Relaxed structures from a DFT study of Si substituting for Sc at the coincidence interface of Al3Sc(111) with N-terminated TiN(111)

They can include metastable forms and reference structures, such as a clean host or a free molecule. Learned potentials proposed many of the starting structures, and made any amorphous part.

A periodic cell (Al54N48Sc17SiTi36), relaxed in r2SCAN with the first 36 atoms held:
156
Lattice="8.6688 5.0049 0 -8.6688 5.0049 0 2.8896 -1.6683 21.8474" pbc="T T T"
Ti 1.438 -0.829 17.757
Ti -2.889 1.67 17.79
Ti -0.014 1.67 17.79
Ti 2.89 1.67 17.79
Ti 5.765 1.67 17.79
Ti -4.341 4.185 17.79
Ti -1.451 4.177 17.757
Ti 1.438 4.185 17.79
Ti 4.328 4.176 17.757
Ti 7.218 4.185 17.79
Ti 0.001 6.675 17.79
Ti 2.876 6.675 17.79
N 0.024 -0.012 19.089
N 2.853 -0.012 19.089
N -1.451 2.543 19.089
N 4.328 2.543 19.089
N -2.866 4.993 19.089
N -0.037 4.993 19.089
N 2.913 4.993 19.089
N 5.742 4.993 19.089
N 1.438 7.548 19.089
N -4.341 2.508 19.23
N 1.438 2.508 19.23
N 7.218 2.508 19.23
Al 1.438 0.788 20.223
Al -5.83 3.368 20.223
Al -2.852 3.368 20.223
Al -0.051 3.368 20.223
Al 2.928 3.368 20.223
Al 5.728 3.368 20.223
Al 8.707 3.368 20.223
Al -1.451 5.793 20.223
Al 4.328 5.793 20.223
Sc -1.451 0.84 20.412
Sc 4.328 0.84 20.412
Sc 1.438 5.845 20.412
Sc -1.454 0.84 0.822
Al 1.437 0.83 0.839
Al -5.796 3.349 0.838
Al -2.889 3.349 0.841
Al -0.019 3.349 0.835
Al 2.889 3.348 0.843
Al 5.763 3.348 0.84
Sc -4.342 5.845 0.83
Al -1.451 5.835 0.84
Sc 1.437 5.844 0.822
Al 4.327 5.833 0.837
Al 0.004 8.354 0.836
Al -2.891 1.673 3.207
Al -0.014 1.669 3.207
Al 2.881 1.673 3.224
Al -4.342 4.176 3.223
Sc -1.449 4.175 3.187
Al 1.439 4.185 3.208
Sc 4.327 4.178 3.187
Al 7.216 4.186 3.208
Al -2.896 6.678 3.223
Al 0.001 6.673 3.208
Al 2.875 6.678 3.206
Sc 1.433 9.179 3.187
Al 0.003 0.02 5.57
Al -1.468 2.511 5.567
Sc 1.404 2.528 5.57
Al 4.327 2.451 5.626
Al -5.737 5.039 5.63
Al -2.948 5.04 5.627
Al -0.016 5.024 5.568
Al 2.875 4.998 5.566
Al 5.779 4.998 5.566
Sc -1.417 7.535 5.568
Al 1.455 7.516 5.568
Sc 4.328 7.479 5.57
Sc -1.452 0.843 7.943
Al 1.529 0.863 7.934
Al 0.009 3.335 7.938
Al 2.913 3.255 7.932
Al 5.741 3.256 7.93
Al -5.722 3.415 7.936
Al -2.958 3.414 7.931
Sc 1.438 5.848 7.944
Al -1.542 5.869 7.931
Al 4.326 5.864 7.939
Al -0.021 8.34 7.936
Si -4.325 5.862 8.4
Sc -1.432 4.169 10.215
Sc 4.326 4.203 10.214
Sc 1.418 9.174 10.215
Al -2.853 1.655 10.393
Al -0.046 1.651 10.39
Al 2.894 1.671 10.409
Al -4.342 4.192 10.408
Al 1.441 4.23 10.393
Al 7.214 4.23 10.393
Al -2.907 6.676 10.413
Al 0.035 6.654 10.392
Al 2.84 6.662 10.39
N 1.429 2.519 11.409
N 7.227 2.519 11.409
N 4.328 7.506 11.41
N -0.039 0.03 11.532
N 2.917 0.029 11.495
N -1.452 2.474 11.531
N 4.328 2.474 11.498
N -2.93 5.032 11.498
N 0.025 5.035 11.532
N 2.849 5.032 11.533
N 5.806 5.032 11.531
N 1.441 7.479 11.532
Ti 1.441 0.831 12.831
Ti 4.327 0.842 12.85
Ti -0.01 3.346 12.833
Ti 2.894 3.347 12.83
Ti 5.762 3.347 12.831
Ti 8.666 3.347 12.832
Ti -5.793 3.352 12.831
Ti -2.888 3.352 12.829
Ti -1.455 5.837 12.831
Ti 4.328 5.842 12.833
Ti -1.452 0.842 12.862
Ti 1.438 5.847 12.862
N 1.437 -0.828 14.052
N -2.902 1.68 14.066
N -0.001 1.678 14.065
N 2.878 1.678 14.063
N 5.777 1.678 14.062
N -4.341 4.172 14.063
N -1.45 4.177 14.052
N 1.439 4.171 14.066
N 4.327 4.18 14.053
N 7.217 4.171 14.067
N -0.013 6.683 14.066
N 2.888 6.685 14.066
Ti -0.004 0.009 15.31
Ti 2.884 0.008 15.307
Ti -4.341 2.509 15.31
Ti -1.453 2.51 15.311
Ti 1.438 2.51 15.309
Ti 4.329 2.508 15.306
Ti 7.218 2.51 15.31
Ti -2.897 5.012 15.306
Ti -0.009 5.013 15.31
Ti 2.883 5.01 15.31
Ti 5.773 5.009 15.311
Ti 1.44 7.516 15.31
N -1.451 0.841 16.568
N 1.439 0.848 16.554
N 4.328 0.841 16.569
N -5.779 3.341 16.554
N -2.902 3.34 16.555
N 0 3.34 16.554
N 2.878 3.339 16.555
N 5.778 3.339 16.554
N 8.657 3.34 16.553
N 1.439 5.846 16.568
N -1.452 5.853 16.555
N 4.328 5.853 16.554

A periodic cell (Al54N48Sc17SiTi36), relaxed in r2SCAN with the first 36 atoms held:
156
Lattice="8.6688 5.0049 0 -8.6688 5.0049 0 2.8896 -1.6683 21.8474" pbc="T T T"
Ti 1.438 -0.829 17.757
Ti -2.889 1.67 17.79
Ti -0.014 1.67 17.79
Ti 2.89 1.67 17.79
Ti 5.765 1.67 17.79
Ti -4.341 4.185 17.79
Ti -1.451 4.177 17.757
Ti 1.438 4.185 17.79
Ti 4.328 4.176 17.757
Ti 7.218 4.185 17.79
Ti 0.001 6.675 17.79
Ti 2.876 6.675 17.79
N 0.024 -0.012 19.089
N 2.853 -0.012 19.089
N -1.451 2.543 19.089
N 4.328 2.543 19.089
N -2.866 4.993 19.089
N -0.037 4.993 19.089
N 2.913 4.993 19.089
N 5.742 4.993 19.089
N 1.438 7.548 19.089
N -4.341 2.508 19.23
N 1.438 2.508 19.23
N 7.218 2.508 19.23
Al 1.438 0.788 20.223
Al -5.83 3.368 20.223
Al -2.852 3.368 20.223
Al -0.051 3.368 20.223
Al 2.928 3.368 20.223
Al 5.728 3.368 20.223
Al 8.707 3.368 20.223
Al -1.451 5.793 20.223
Al 4.328 5.793 20.223
Sc -1.451 0.84 20.412
Sc 4.328 0.84 20.412
Sc 1.438 5.845 20.412
Sc -1.453 0.841 0.823
Al 1.437 0.831 0.841
Al -5.795 3.349 0.84
Al -2.887 3.349 0.848
Al -0.017 3.349 0.848
Al 2.89 3.349 0.842
Al 5.763 3.348 0.84
Sc -4.343 5.845 0.823
Al -1.452 5.835 0.848
Sc 1.437 5.845 0.823
Al 4.327 5.836 0.841
Al 0 8.352 0.843
Al -2.891 1.671 3.219
Al -0.013 1.672 3.218
Al 2.885 1.674 3.209
Sc -7.231 4.177 3.193
Al -4.342 4.184 3.22
Sc -1.453 4.177 3.225
Al 1.437 4.183 3.218
Sc 4.326 4.177 3.193
Al 7.216 4.18 3.21
Al -2.902 6.678 3.217
Al -0.003 6.678 3.218
Al 2.879 6.678 3.209
Al -0.016 0.01 5.559
Sc -4.337 2.514 5.594
Al -1.452 2.509 5.602
Sc 1.432 2.513 5.593
Al 4.326 2.504 5.56
Al -5.781 5.016 5.561
Al -2.898 5.013 5.602
Al -0.007 5.013 5.603
Al 2.876 5.016 5.56
Al 5.778 5.016 5.56
Sc -1.452 7.509 5.593
Al 1.438 7.508 5.56
Al 1.418 0.868 7.937
Al -5.753 3.347 7.941
Al 2.852 3.348 7.936
Al 5.785 3.315 7.937
Sc 7.218 5.796 7.924
Sc -4.386 5.873 7.924
Sc 1.483 5.871 7.923
Al 4.347 5.872 7.937
Al -0.02 8.319 7.937
Al -2.845 3.374 8.071
Al -0.058 3.373 8.07
Al -1.452 5.788 8.071
Sc -7.231 4.179 10.211
Sc 4.327 4.18 10.212
Al -2.841 1.676 10.365
Al -0.062 1.675 10.364
Al 2.925 1.652 10.389
Al -4.315 4.228 10.364
Al 1.41 4.228 10.365
Al 7.217 4.227 10.389
Al -2.925 6.633 10.364
Al 0.021 6.633 10.365
Al 2.841 6.658 10.387
Si -1.454 4.178 10.483
N -4.327 2.52 11.37
N 1.424 2.521 11.37
N 7.217 2.495 11.371
N -1.452 2.594 11.443
N -2.824 4.971 11.444
N -0.08 4.971 11.441
N -0.049 0.048 11.512
N 2.938 0.024 11.51
N 4.342 2.456 11.511
N 2.826 5.029 11.51
N 5.814 5.054 11.51
N 1.424 7.46 11.511
Ti 1.441 0.83 12.815
Ti -5.796 3.346 12.815
Ti 2.893 3.347 12.815
Ti 5.765 3.351 12.816
Ti 8.67 3.351 12.815
Ti 4.324 5.835 12.815
Ti 4.306 0.852 12.865
Ti -2.915 3.335 12.867
Ti 0.011 3.334 12.869
Ti 7.216 5.821 12.866
Ti -1.452 5.864 12.869
Ti 1.459 5.859 12.866
N 1.438 -0.827 14.044
N -1.452 4.177 14.05
N 4.327 4.178 14.044
N -2.902 1.675 14.06
N -0.001 1.675 14.06
N 2.88 1.676 14.057
N 5.775 1.68 14.06
N -4.345 4.172 14.061
N 1.441 4.172 14.061
N 7.217 4.175 14.058
N -0.01 6.686 14.06
N 2.884 6.681 14.058
Ti -0.006 0.016 15.302
Ti 2.891 0 15.302
Ti -1.451 2.513 15.312
Ti 1.446 2.505 15.308
Ti 4.336 2.505 15.302
Ti 7.218 2.518 15.309
Ti -2.893 5.01 15.312
Ti -0.009 5.01 15.312
Ti 2.875 5.006 15.302
Ti 5.772 5.02 15.303
Ti 1.429 7.51 15.303
Ti 4.32 7.509 15.307
N -1.451 0.841 16.568
N 1.442 0.845 16.552
N 4.328 0.84 16.567
N -2.906 3.337 16.552
N 0.004 3.337 16.552
N 2.881 3.337 16.552
N 5.778 3.343 16.553
N 8.657 3.344 16.552
N 1.438 5.845 16.567
N -1.451 5.858 16.552
N 4.324 5.85 16.552
N 2.886 8.342 16.552

A slab (Al54N48Sc17SiTi36), relaxed in r2SCAN with the first 36 atoms held:
156
Lattice="8.6688 5.0049 0 -8.6688 5.0049 0 0 0 33.49" pbc="T T F"
Ti -2.889 1.67 12.505
Ti -0.014 1.67 12.505
Ti 2.89 1.67 12.505
Ti -7.231 4.176 12.472
Ti -4.341 4.185 12.505
Ti -1.452 4.176 12.472
Ti 1.438 4.185 12.505
Ti 4.328 4.176 12.472
Ti 7.217 4.185 12.505
Ti -2.904 6.675 12.505
Ti 0.001 6.675 12.505
Ti 2.876 6.675 12.505
N -1.452 2.543 13.804
N 4.328 2.543 13.804
N -8.645 4.993 13.804
N -5.816 4.993 13.804
N -2.866 4.993 13.804
N -0.037 4.993 13.804
N 2.913 4.993 13.804
N 5.742 4.993 13.804
N 1.438 7.548 13.804
N -4.341 2.508 13.945
N 1.438 2.508 13.945
N -1.451 7.513 13.945
Al -5.83 3.368 14.939
Al -2.852 3.368 14.939
Al -0.051 3.368 14.939
Al 2.928 3.368 14.939
Al 5.728 3.368 14.939
Al -7.231 5.793 14.939
Al -1.451 5.793 14.939
Al 4.328 5.793 14.939
Al 0.038 8.373 14.939
Sc -1.452 0.84 15.127
Sc -4.341 5.845 15.127
Sc 1.438 5.845 15.127
N -0.006 0.004 6.503
N -4.341 2.507 6.504
N -1.451 2.507 6.503
N 1.439 2.507 6.504
N 4.328 2.507 6.503
N -5.786 5.009 6.503
N -2.896 5.009 6.503
N -0.006 5.009 6.503
N 2.884 5.009 6.503
N 5.773 5.009 6.503
N -1.451 7.512 6.504
N 1.439 7.512 6.503
Ti -1.451 0.838 7.331
Ti 1.439 0.838 7.332
Ti -5.786 3.341 7.332
Ti -2.895 3.341 7.332
Ti -0.006 3.341 7.332
Ti 2.884 3.341 7.332
Ti 5.773 3.341 7.332
Ti -4.341 5.843 7.33
Ti -1.451 5.843 7.332
Ti 1.439 5.843 7.331
Ti 4.328 5.843 7.332
Ti -0.006 8.346 7.332
N -2.896 1.673 8.868
N -0.007 1.673 8.868
N 2.884 1.673 8.868
N -7.23 4.176 8.867
N -4.341 4.176 8.869
N -1.451 4.176 8.867
N 1.439 4.176 8.869
N 4.328 4.176 8.867
N 7.218 4.176 8.869
N -2.896 6.678 8.868
N -0.006 6.678 8.868
N 2.883 6.678 8.868
Ti -0.008 0.007 10.025
Ti -4.34 2.508 10.033
Ti -1.451 2.506 10.025
Ti 1.439 2.508 10.033
Ti 4.328 2.506 10.025
Ti -5.783 5.011 10.025
Ti -2.897 5.012 10.025
Ti -0.004 5.011 10.025
Ti 2.882 5.012 10.025
Ti 5.775 5.011 10.025
Ti -1.451 7.513 10.033
Ti 1.439 7.511 10.025
N -1.451 0.84 11.29
N 1.438 0.844 11.277
N -5.782 3.34 11.276
N -2.9 3.34 11.277
N -0.002 3.34 11.276
N 2.879 3.34 11.277
N 5.777 3.34 11.276
N -4.341 5.845 11.29
N -1.451 5.849 11.277
N 1.438 5.845 11.29
N 4.328 5.849 11.277
N -0.01 8.345 11.277
Al -2.905 1.682 17.403
Al 0 1.68 17.407
Al 2.876 1.68 17.407
Sc -7.231 4.178 17.382
Al -4.341 4.164 17.397
Sc -1.45 4.176 17.383
Al 1.438 4.168 17.405
Sc 4.328 4.177 17.381
Al -2.885 6.687 17.398
Al -0.015 6.686 17.403
Al 2.892 6.686 17.401
Al -1.451 9.17 17.399
Sc -4.343 2.511 19.749
Sc -1.453 7.515 19.748
Al -0.01 0.008 19.772
Al -1.455 2.513 19.778
Sc 1.435 2.511 19.771
Al 4.326 2.515 19.766
Al -5.792 5.011 19.766
Al -2.891 5.009 19.765
Al -0.01 5.014 19.777
Al 2.88 5.014 19.772
Al 5.768 5.014 19.769
Al 1.435 7.517 19.768
Al 1.442 0.843 22.143
Sc -1.459 0.857 22.146
Al 2.884 3.342 22.139
Al 5.764 3.349 22.115
Al -5.795 3.351 22.115
Al -2.894 3.35 22.128
Sc -4.338 5.846 22.108
Al -1.455 5.844 22.133
Sc 1.424 5.846 22.145
Al 4.314 5.851 22.127
Al -0.016 8.36 22.125
Al -0.01 3.347 22.163
Sc 4.35 4.209 24.45
Al -2.891 1.693 24.537
Al -4.368 4.214 24.502
Sc -1.495 4.203 24.478
Al 7.215 4.221 24.512
Al -2.938 6.686 24.504
Al -0.016 6.664 24.538
Al 2.845 6.662 24.511
Sc 1.423 9.146 24.454
Al 0.015 1.687 24.606
Al 2.873 1.683 24.556
Al 1.44 4.148 24.608
Al 4.253 2.498 26.826
Al -5.82 5.1 26.823
Sc 4.248 7.545 26.816
Sc -1.505 7.572 26.819
Al -0.043 0.085 26.879
Si 0.884 2.8 26.9
Al 2.809 5.011 26.874
Al -1.63 2.563 27.01
Al -3.012 5.083 26.998
Al -0.133 5.129 27.007
Al 5.754 5.081 26.983
Al 1.373 7.501 26.991

A slab (Al54N48Sc17SiTi36), relaxed in r2SCAN with the first 36 atoms held:
156
Lattice="8.6688 5.0049 0 -8.6688 5.0049 0 0 0 33.49" pbc="T T F"
Ti -2.889 1.67 12.505
Ti -0.014 1.67 12.505
Ti 2.89 1.67 12.505
Ti -7.231 4.176 12.472
Ti -4.341 4.185 12.505
Ti -1.452 4.176 12.472
Ti 1.438 4.185 12.505
Ti 4.328 4.176 12.472
Ti 7.217 4.185 12.505
Ti -2.904 6.675 12.505
Ti 0.001 6.675 12.505
Ti 2.876 6.675 12.505
N -1.452 2.543 13.804
N 4.328 2.543 13.804
N -8.645 4.993 13.804
N -5.816 4.993 13.804
N -2.866 4.993 13.804
N -0.037 4.993 13.804
N 2.913 4.993 13.804
N 5.742 4.993 13.804
N 1.438 7.548 13.804
N -4.341 2.508 13.945
N 1.438 2.508 13.945
N -1.451 7.513 13.945
Al -5.83 3.368 14.939
Al -2.852 3.368 14.939
Al -0.051 3.368 14.939
Al 2.928 3.368 14.939
Al 5.728 3.368 14.939
Al -7.231 5.793 14.939
Al -1.451 5.793 14.939
Al 4.328 5.793 14.939
Al 0.038 8.373 14.939
Sc -1.452 0.84 15.127
Sc -4.341 5.845 15.127
Sc 1.438 5.845 15.127
N -0.006 0.004 6.502
N -4.341 2.507 6.503
N -1.451 2.507 6.502
N 1.439 2.507 6.503
N 4.328 2.507 6.502
N -5.786 5.009 6.502
N -2.896 5.009 6.502
N -0.006 5.009 6.502
N 2.884 5.009 6.502
N 5.773 5.009 6.502
N -1.451 7.512 6.503
N 1.439 7.512 6.502
Ti -1.451 0.838 7.33
Ti 1.439 0.838 7.332
Ti -5.786 3.341 7.332
Ti -2.896 3.341 7.332
Ti -0.006 3.341 7.332
Ti 2.884 3.341 7.332
Ti 5.773 3.341 7.332
Ti -4.341 5.843 7.33
Ti -1.451 5.843 7.332
Ti 1.439 5.843 7.33
Ti 4.328 5.843 7.332
Ti -0.006 8.346 7.332
N -2.896 1.673 8.868
N -0.007 1.673 8.868
N 2.884 1.673 8.868
N -7.23 4.176 8.867
N -4.341 4.176 8.868
N -1.451 4.176 8.867
N 1.439 4.176 8.868
N 4.328 4.176 8.866
N 7.218 4.176 8.868
N -2.896 6.678 8.868
N -0.006 6.678 8.868
N 2.883 6.678 8.868
Ti -0.008 0.007 10.025
Ti -4.34 2.508 10.033
Ti -1.451 2.506 10.025
Ti 1.439 2.508 10.033
Ti 4.328 2.506 10.025
Ti -5.783 5.011 10.025
Ti -2.897 5.012 10.024
Ti -0.004 5.011 10.025
Ti 2.881 5.012 10.025
Ti 5.775 5.011 10.025
Ti -1.451 7.513 10.033
Ti 1.439 7.511 10.025
N -1.452 0.84 11.29
N 1.438 0.844 11.277
N -5.782 3.34 11.276
N -2.9 3.34 11.276
N -0.002 3.34 11.276
N 2.879 3.34 11.277
N 5.777 3.34 11.276
N -4.341 5.845 11.29
N -1.451 5.849 11.277
N 1.438 5.845 11.29
N 4.328 5.849 11.277
N -0.01 8.344 11.277
Al -2.905 1.68 17.403
Al 0.002 1.68 17.407
Al 2.876 1.679 17.409
Sc -7.23 4.179 17.383
Al -4.342 4.165 17.398
Sc -1.451 4.177 17.382
Al 1.438 4.166 17.403
Sc 4.328 4.175 17.382
Al -2.887 6.686 17.401
Al -0.017 6.687 17.4
Al 2.893 6.686 17.398
Al -1.451 9.17 17.399
Sc -4.342 2.509 19.75
Sc -1.452 7.514 19.749
Al -0.007 0.005 19.776
Al -1.453 2.509 19.773
Sc 1.438 2.509 19.772
Al 4.329 2.508 19.773
Al -5.788 5.01 19.777
Al -2.897 5.009 19.767
Al -0.01 5.01 19.767
Al 2.884 5.01 19.766
Al 5.772 5.009 19.767
Al 1.438 7.523 19.768
Sc -1.448 0.836 22.143
Al -5.795 3.348 22.127
Al -2.893 3.335 22.122
Al -0.006 3.35 22.143
Al 2.879 3.35 22.143
Al 5.766 3.335 22.122
Sc -4.348 5.84 22.143
Al -1.452 5.843 22.12
Al 4.325 5.843 22.12
Sc 1.436 5.854 22.11
Al -0.001 8.353 22.129
Al 1.436 0.844 22.166
Al -2.859 1.665 24.519
Al -4.361 4.191 24.532
Sc -1.496 4.193 24.451
Sc 4.367 4.194 24.452
Al 7.232 4.193 24.534
Al -2.939 6.669 24.518
Al 0.004 6.651 24.507
Al 2.867 6.651 24.506
Sc 1.436 9.143 24.48
Al 0.011 1.702 24.604
Al 2.864 1.698 24.601
Al 1.435 4.17 24.568
Al 0.03 4.977 26.837
Al 2.84 4.979 26.829
Sc -1.474 7.472 26.823
Sc 4.341 7.47 26.821
Si 1.444 1.938 26.896
Al -1.398 2.467 26.883
Al 4.268 2.467 26.885
Al -5.754 4.875 27
Al -2.953 5.007 26.975
Al 5.816 5.004 26.988
Al 1.435 7.412 27.016
Al -0.044 9.885 26.997

A slab (Al54N48Sc17SiTi36), relaxed in r2SCAN with the first 36 atoms held:
156
Lattice="8.6688 5.0049 0 -8.6688 5.0049 0 0 0 33.49" pbc="T T F"
Ti -2.889 1.67 12.505
Ti -0.014 1.67 12.505
Ti 2.89 1.67 12.505
Ti -7.231 4.176 12.472
Ti -4.341 4.185 12.505
Ti -1.452 4.176 12.472
Ti 1.438 4.185 12.505
Ti 4.328 4.176 12.472
Ti 7.217 4.185 12.505
Ti -2.904 6.675 12.505
Ti 0.001 6.675 12.505
Ti 2.876 6.675 12.505
N -1.452 2.543 13.804
N 4.328 2.543 13.804
N -8.645 4.993 13.804
N -5.816 4.993 13.804
N -2.866 4.993 13.804
N -0.037 4.993 13.804
N 2.913 4.993 13.804
N 5.742 4.993 13.804
N 1.438 7.548 13.804
N -4.341 2.508 13.945
N 1.438 2.508 13.945
N -1.451 7.513 13.945
Al -5.83 3.368 14.939
Al -2.852 3.368 14.939
Al -0.051 3.368 14.939
Al 2.928 3.368 14.939
Al 5.728 3.368 14.939
Al -7.231 5.793 14.939
Al -1.451 5.793 14.939
Al 4.328 5.793 14.939
Al 0.038 8.373 14.939
Sc -1.452 0.84 15.127
Sc -4.341 5.845 15.127
Sc 1.438 5.845 15.127
N -0.006 0.004 6.502
N -4.341 2.507 6.503
N -1.451 2.507 6.502
N 1.439 2.507 6.503
N 4.328 2.507 6.502
N -5.786 5.009 6.502
N -2.896 5.009 6.502
N -0.006 5.009 6.502
N 2.884 5.009 6.502
N 5.773 5.009 6.502
N -1.451 7.512 6.503
N 1.439 7.512 6.502
Ti -1.451 0.838 7.33
Ti 1.439 0.838 7.332
Ti -5.786 3.341 7.332
Ti -2.895 3.341 7.332
Ti -0.006 3.341 7.332
Ti 2.884 3.341 7.332
Ti 5.773 3.341 7.332
Ti -4.34 5.843 7.33
Ti -1.451 5.843 7.332
Ti 1.439 5.843 7.33
Ti 4.328 5.843 7.332
Ti -0.006 8.346 7.332
N -2.896 1.673 8.868
N -0.007 1.673 8.868
N 2.884 1.673 8.868
N -7.23 4.176 8.866
N -4.34 4.176 8.868
N -1.451 4.176 8.866
N 1.438 4.176 8.868
N 4.328 4.176 8.867
N 7.218 4.176 8.868
N -2.896 6.678 8.868
N -0.006 6.678 8.868
N 2.883 6.678 8.868
Ti -0.008 0.007 10.025
Ti -4.341 2.508 10.033
Ti -1.451 2.506 10.025
Ti 1.439 2.508 10.033
Ti 4.329 2.506 10.025
Ti -5.783 5.011 10.025
Ti -2.897 5.012 10.024
Ti -0.004 5.011 10.025
Ti 2.881 5.012 10.025
Ti 5.775 5.011 10.025
Ti -1.451 7.513 10.033
Ti 1.438 7.511 10.025
N -1.451 0.84 11.29
N 1.438 0.844 11.277
N -5.782 3.34 11.276
N -2.9 3.339 11.276
N -0.002 3.34 11.276
N 2.879 3.34 11.277
N 5.777 3.34 11.276
N -4.341 5.845 11.29
N -1.451 5.85 11.277
N 1.438 5.845 11.29
N 4.328 5.849 11.277
N -0.01 8.345 11.277
Al -2.905 1.681 17.404
Al 0.004 1.682 17.402
Al 2.874 1.681 17.397
Sc -7.23 4.177 17.386
Al -4.341 4.164 17.401
Sc -1.451 4.177 17.401
Al 1.439 4.164 17.401
Sc 4.33 4.177 17.385
Al -2.885 6.686 17.402
Al -0.014 6.685 17.405
Al 2.895 6.686 17.395
Al -1.451 9.167 17.393
Sc 1.446 2.505 19.746
Sc -1.45 7.521 19.745
Sc 4.321 7.511 19.746
Al -0.001 0.009 19.768
Al -1.451 2.509 19.79
Al 4.333 2.512 19.768
Al -5.786 5.007 19.769
Al -2.896 5.012 19.791
Al -0.005 5.011 19.791
Al 2.883 5.006 19.766
Al 5.768 5.014 19.77
Al 1.435 7.518 19.77
Al 1.424 0.845 22.134
Al 5.769 3.333 22.13
Al -5.777 3.357 22.132
Al 2.874 3.355 22.131
Al 4.341 5.849 22.132
Sc 7.217 5.813 22.119
Sc -4.373 5.867 22.117
Sc 1.471 5.865 22.118
Al -0.001 8.338 22.131
Al -2.853 3.37 22.209
Al -0.047 3.369 22.207
Al -1.45 5.796 22.21
Al -2.853 1.735 24.512
Al -0.055 1.738 24.514
Sc -7.231 4.186 24.476
Al -4.278 4.204 24.518
Al 1.365 4.201 24.517
Sc 4.322 4.185 24.473
Al 7.216 4.237 24.531
Al -2.89 6.637 24.517
Al -0.018 6.637 24.514
Al -5.742 6.659 24.535
Al 2.836 6.657 24.535
Si -1.476 4.28 24.746
Sc 1.475 2.499 26.83
Sc 4.285 7.505 26.831
Sc -1.455 7.573 26.829
Al -1.455 2.548 26.948
Al -0.025 0.05 26.953
Al -5.757 5.026 26.968
Al -2.893 5.02 26.971
Al -0.019 5.016 26.967
Al 2.848 5.022 26.961
Al 5.777 5.051 26.965
Al -4.329 7.507 26.977
Al 1.422 7.503 26.968
